Relaxed crystal structures

Dy2Ir3Ga9 (Cmcm), relaxed in r2SCAN:
{"group": "Cmcm", "cell": {"a": 12.981, "b": 7.509, "c": 9.445}, "sites": [["Dy", "8g", 0.1645, 0.1668, 0.25], ["Ir", "4a", 0, 0, 0], ["Ir", "8e", 0.3286, 0, 0], ["Ga", "4c", 0, 0.8703, 0.25], ["Ga", "8f", 0, 0.334, 0.0673], ["Ga", "8g", 0.1035, 0.5593, 0.25], ["Ga", "16h", 0.1667, 0.1674, 0.5787]]}

Au5Ir3Te6 (Cmcm), relaxed in r2SCAN:
{"group": "Cmcm", "cell": {"a": 11.967, "b": 6.924, "c": 15.939}, "sites": [["Au", "8g", 0.1148, 0.2156, 0.25], ["Ir", "4a", 0, 0, 0], ["Ir", "8e", 0.3331, 0, 0], ["Au", "4c", 0, 0.5585, 0.25], ["Te", "8f", 0, 0.3346, 0.0842], ["Au", "8g", 0.1664, 0.8312, 0.25], ["Te", "16h", 0.166, 0.1678, 0.5834]]}

Ag5Ir3Te6 (Cmcm), relaxed in r2SCAN:
{"group": "Cmcm", "cell": {"a": 12.073, "b": 6.979, "c": 14.782}, "sites": [["Ag", "8g", 0.1666, 0.1618, 0.25], ["Ir", "4a", 0, 0, 0], ["Ir", "8e", 0.3347, 0, 0], ["Ag", "4c", 0, 0.8902, 0.25], ["Te", "8f", 0, 0.3311, 0.092], ["Ag", "8g", 0.1148, 0.5473, 0.25], ["Te", "16h", 0.1675, 0.1659, 0.5922]]}

Hg5Ir3Te6 (Cmcm), relaxed in r2SCAN:
{"group": "Cmcm", "cell": {"a": 12.282, "b": 7.1, "c": 17.625}, "sites": [["Hg", "8g", 0.1169, 0.2175, 0.25], ["Ir", "4a", 0, 0, 0], ["Ir", "8e", 0.334, 0, 0], ["Hg", "4c", 0, 0.5669, 0.25], ["Te", "8f", 0, 0.3336, 0.0719], ["Hg", "8g", 0.1664, 0.8343, 0.25], ["Te", "16h", 0.1664, 0.1672, 0.5716]]}

Hg3Au2Ir3Te6 (Cmcm), relaxed in r2SCAN:
{"group": "Cmcm", "cell": {"a": 12.304, "b": 7.112, "c": 15.996}, "sites": [["Hg", "8g", 0.1219, 0.2117, 0.25], ["Ir", "4a", 0, 0, 0], ["Ir", "8e", 0.3332, 0, 0], ["Hg", "4c", 0, 0.5753, 0.25], ["Te", "8f", 0, 0.334, 0.0775], ["Au", "8g", 0.166, 0.8331, 0.25], ["Te", "16h", 0.1663, 0.1672, 0.5803]]}

Hg3Pt2Ir3Te6 (Cmcm), relaxed in r2SCAN:
{"group": "Cmcm", "cell": {"a": 12.169, "b": 7.012, "c": 15.758}, "sites": [["Hg", "8g", 0.1249, 0.2087, 0.25], ["Ir", "4a", 0, 0, 0], ["Ir", "8e", 0.3323, 0, 0], ["Hg", "4c", 0, 0.5864, 0.25], ["Te", "8f", 0, 0.3334, 0.0798], ["Pt", "8g", 0.1673, 0.834, 0.25], ["Te", "16h", 0.1668, 0.1663, 0.584]]}

Hg3Pd2Ir3Te6 (Cmcm), relaxed in r2SCAN:
{"group": "Cmcm", "cell": {"a": 12.141, "b": 7.011, "c": 15.899}, "sites": [["Hg", "8g", 0.1261, 0.2071, 0.25], ["Ir", "4a", 0, 0, 0], ["Ir", "8e", 0.3323, 0, 0], ["Hg", "4c", 0, 0.5864, 0.25], ["Te", "8f", 0, 0.3332, 0.0794], ["Pd", "8g", 0.1669, 0.8335, 0.25], ["Te", "16h", 0.1668, 0.1666, 0.5836]]}

Hg3Pd2Ir3Te6 (Cmcm), relaxed in PBEsol:
{"group": "Cmcm", "cell": {"a": 12.027, "b": 6.954, "c": 15.722}, "sites": [["Hg", "8g", 0.125, 0.208, 0.25], ["Ir", "4a", 0, 0, 0], ["Ir", "8e", 0.3321, 0, 0], ["Hg", "4c", 0, 0.5826, 0.25], ["Te", "8f", 0, 0.3331, 0.08], ["Pd", "8g", 0.1666, 0.8332, 0.25], ["Te", "16h", 0.1667, 0.1668, 0.584]]}

Pd2Ir3Te9 (Cmcm), relaxed in r2SCAN:
{"group": "Cmcm", "cell": {"a": 12.178, "b": 7.072, "c": 16.034}, "sites": [["Te", "8g", 0.1344, 0.1954, 0.25], ["Ir", "4a", 0, 0, 0], ["Ir", "8e", 0.3334, 0, 0], ["Te", "4c", 0, 0.5883, 0.25], ["Te", "8f", 0, 0.3363, 0.0786], ["Pd", "8g", 0.1633, 0.8278, 0.25], ["Te", "16h", 0.1657, 0.1684, 0.5812]]}

Hg3PtAu2Ir2Te6 (Cmcm), relaxed in r2SCAN:
{"group": "Cmcm", "cell": {"a": 12.348, "b": 7.103, "c": 16.183}, "sites": [["Hg", "8g", 0.1162, 0.1955, 0.25], ["Pt", "4a", 0, 0, 0], ["Ir", "8e", 0.3334, 0, 0], ["Hg", "4c", 0, 0.5729, 0.25], ["Te", "8f", 0, 0.3385, 0.077], ["Au", "8g", 0.1745, 0.8185, 0.25], ["Te", "16h", 0.169, 0.1698, 0.5812]]}

Au2Ir3Te9 (Cmcm), relaxed in r2SCAN:
{"group": "Cmcm", "cell": {"a": 12.352, "b": 7.147, "c": 16.258}, "sites": [["Te", "8g", 0.1298, 0.197, 0.25], ["Ir", "4a", 0, 0, 0], ["Ir", "8e", 0.3343, 0, 0], ["Te", "4c", 0, 0.5789, 0.25], ["Te", "8f", 0, 0.3362, 0.0763], ["Au", "8g", 0.1643, 0.8251, 0.25], ["Te", "16h", 0.1656, 0.1682, 0.5774]]}

Ag2Ir3Te9 (Cmcm), relaxed in r2SCAN:
{"group": "Cmcm", "cell": {"a": 12.325, "b": 7.137, "c": 16.515}, "sites": [["Te", "8g", 0.1269, 0.2031, 0.25], ["Ir", "4a", 0, 0, 0], ["Ir", "8e", 0.3339, 0, 0], ["Te", "4c", 0, 0.5788, 0.25], ["Te", "8f", 0, 0.3351, 0.0752], ["Ag", "8g", 0.1651, 0.8291, 0.25], ["Te", "16h", 0.1658, 0.168, 0.5766]]}

Bi2Ir3Te9 (Cmcm), relaxed in r2SCAN:
{"group": "Cmcm", "cell": {"a": 12.297, "b": 14.599, "c": 9.22}, "sites": [["Bi", "8g", 0.3235, 0.2815, 0.25], ["Ir", "4a", 0, 0, 0], ["Ir", "8e", 0.3341, 0, 0], ["Te", "4c", 0, 0.9191, 0.25], ["Te", "8f", 0, 0.6074, 0.0918], ["Te", "8g", 0.3551, 0.9104, 0.25], ["Te", "16h", 0.1697, 0.1112, 0.0675]]}

Ir3Sb2Te9 (Cmcm), relaxed in r2SCAN:
{"group": "Cmcm", "cell": {"a": 12.27, "b": 14.328, "c": 9.165}, "sites": [["Sb", "8g", 0.3249, 0.2848, 0.25], ["Ir", "4a", 0, 0, 0], ["Ir", "8e", 0.3339, 0, 0], ["Te", "4c", 0, 0.9175, 0.25], ["Te", "8f", 0, 0.6091, 0.0918], ["Te", "8g", 0.353, 0.9078, 0.25], ["Te", "16h", 0.1694, 0.1136, 0.069]]}

Ir3Sb2Te9 (Cmcm), relaxed in r2SCAN:
{"group": "Cmcm", "cell": {"a": 11.885, "b": 15.548, "c": 9.18}, "sites": [["Te", "8g", 0.3091, 0.2887, 0.25], ["Ir", "4a", 0, 0, 0], ["Ir", "8e", 0.3363, 0, 0], ["Te", "4c", 0, 0.9144, 0.25], ["Te", "8f", 0, 0.6041, 0.0913], ["Sb", "8g", 0.3595, 0.9164, 0.25], ["Te", "16h", 0.1701, 0.099, 0.0904]]}

Ir3Sb3Te8 (Cmcm), relaxed in r2SCAN:
{"group": "Cmcm", "cell": {"a": 11.761, "b": 15.92, "c": 9.225}, "sites": [["Te", "8g", 0.3211, 0.2959, 0.25], ["Ir", "4a", 0, 0, 0], ["Ir", "8e", 0.3363, 0, 0], ["Sb", "4c", 0, 0.919, 0.25], ["Te", "8f", 0, 0.6023, 0.0919], ["Sb", "8g", 0.3564, 0.9191, 0.25], ["Te", "16h", 0.1691, 0.0966, 0.0913]]}
